Relaxed structures from a DFT study of the aqueous equilibrium [SeO2(OH)]⁻ ⇌ [SeO3]²⁻ + H⁺

They can include metastable forms and fragments. Learned potentials proposed many of the starting structures.

A dissolved species (3 O and 1 Se atoms, charge -2, singlet), relaxed in B3LYP-D4 in a continuum of water:
4
pbc="F F F"
Se 0.429 -0.152 -0.307
O -0.713 -1.389 0.018
O 0.819 0.437 1.256
O -0.535 1.105 -0.966

A dissolved species with 12 outer waters (24 H, 15 O and 1 Se atoms, charge -2, singlet), relaxed in B3LYP-D4 in a continuum of water:
40
pbc="F F F"
Se -1.057 0.238 -1.311
O -1.198 -1.466 -1.472
O 0.106 0.368 -0.048
O -2.507 0.655 -0.502
O -1.866 -2.729 0.88
H -1.205 -2.31 1.47
H -1.686 -2.286 0.013
O 2.734 -1.721 0.948
H 2.882 -0.822 0.572
H 1.934 -1.603 1.509
O -0.047 2.377 1.699
H -0.899 2.817 1.472
H -0.001 1.636 1.03
O 1.215 -2.79 -1.19
H 0.369 -2.277 -1.217
H 1.744 -2.409 -0.453
O -0.784 -2.153 -4.107
H -0.986 -1.904 -3.171
H 0.191 -2.249 -4.11
O 2.745 0.801 -0.266
H 2.834 1.576 0.329
H 1.762 0.658 -0.308
O -2.57 3.043 0.748
H -2.543 2.179 0.248
H -2.602 3.727 0.063
O 2.597 3.082 1.437
H 2.997 2.956 2.31
H 1.629 2.944 1.579
O -0.126 0.835 3.955
H -0.103 1.471 3.194
H 0.664 1.039 4.477
O -4.53 1.459 -2.102
H -3.77 1.161 -1.531
H -4.735 2.351 -1.788
O 0.23 -1.243 2.086
H 0.127 -0.62 2.839
H 0.119 -0.663 1.282
O 2.054 -2.376 -3.731
H 2.436 -3.205 -4.057
H 1.845 -2.548 -2.774

A dissolved species with 12 outer waters (24 H, 15 O and 1 Se atoms, charge -2, singlet), relaxed in B3LYP-D4 in a continuum of water:
40
pbc="F F F"
Se -0.102 0.154 -1.535
O -0.611 -1.489 -1.469
O 0.299 0.462 0.113
O -1.571 1.008 -1.726
O 0.497 -3.023 0.513
H -0.204 -2.943 1.196
H 0.171 -2.439 -0.218
O 1.042 3.682 -3.437
H 1.044 4.573 -3.816
H 0.348 3.71 -2.73
O 2.947 0.303 0.553
H 3.044 -0.574 0.987
H 1.972 0.356 0.356
O -3.594 0.303 -0.074
H -3.551 -0.675 -0.167
H -2.869 0.607 -0.686
O -0.873 3.639 -1.467
H -1.191 2.705 -1.582
H -0.35 3.597 -0.635
O -1.646 0.148 1.95
H -0.899 0.252 1.3
H -2.437 0.274 1.378
O 2.891 -2.291 1.591
H 2.009 -2.551 1.214
H 2.768 -2.311 2.552
O -2.917 -2.417 -0.384
H -2.639 -2.613 0.533
H -2.088 -2.066 -0.805
O 3.269 2.818 1.529
H 3.38 2.811 2.491
H 3.231 1.861 1.267
O 0.502 3.054 0.9
H 0.404 2.108 0.615
H 1.456 3.128 1.117
O 0.431 -3.093 -3.368
H 1.02 -3.689 -2.883
H 0.062 -2.485 -2.672
O -1.683 -2.533 2.191
H -1.675 -1.535 2.215
H -1.888 -2.826 3.091

A dissolved species with 12 outer waters (24 H, 15 O and 1 Se atoms, charge -2, singlet), relaxed in B3LYP-D4 in a continuum of water:
40
pbc="F F F"
Se 1.413 -0.214 0.22
O 0.057 -1.264 0.408
O 1.96 -0.031 1.843
O 0.697 1.31 -0.076
O -1.158 2.096 1.707
H -0.444 1.841 1.059
H -0.905 1.591 2.512
O -0.637 -2.215 -2.068
H 0.089 -1.901 -2.655
H -0.364 -1.922 -1.161
O -2.491 3.455 -0.46
H -2.184 3.096 0.393
H -1.964 2.951 -1.119
O 1.433 -1.25 -3.664
H 1.535 -1.723 -4.503
H 1.214 -0.318 -3.918
O -0.601 -2.291 2.81
H -1.399 -2.824 2.688
H -0.369 -1.942 1.904
O -2.646 -0.307 -2.114
H -2.729 -0.22 -1.134
H -1.977 -1.027 -2.212
O -0.036 0.395 3.637
H 0.727 0.299 3.006
H -0.469 -0.478 3.561
O 4.57 0.59 2.111
H 4.985 -0.223 2.433
H 3.611 0.352 1.992
O 2.243 -2.408 3.191
H 2.221 -1.56 2.68
H 1.297 -2.646 3.227
O 0.808 1.361 -4.208
H 0.329 1.481 -5.042
H 0.147 1.577 -3.496
O -2.449 -0.202 0.643
H -1.547 -0.607 0.565
H -2.239 0.684 1.007
O -0.898 1.83 -2.155
H -1.539 1.079 -2.211
H -0.29 1.583 -1.402
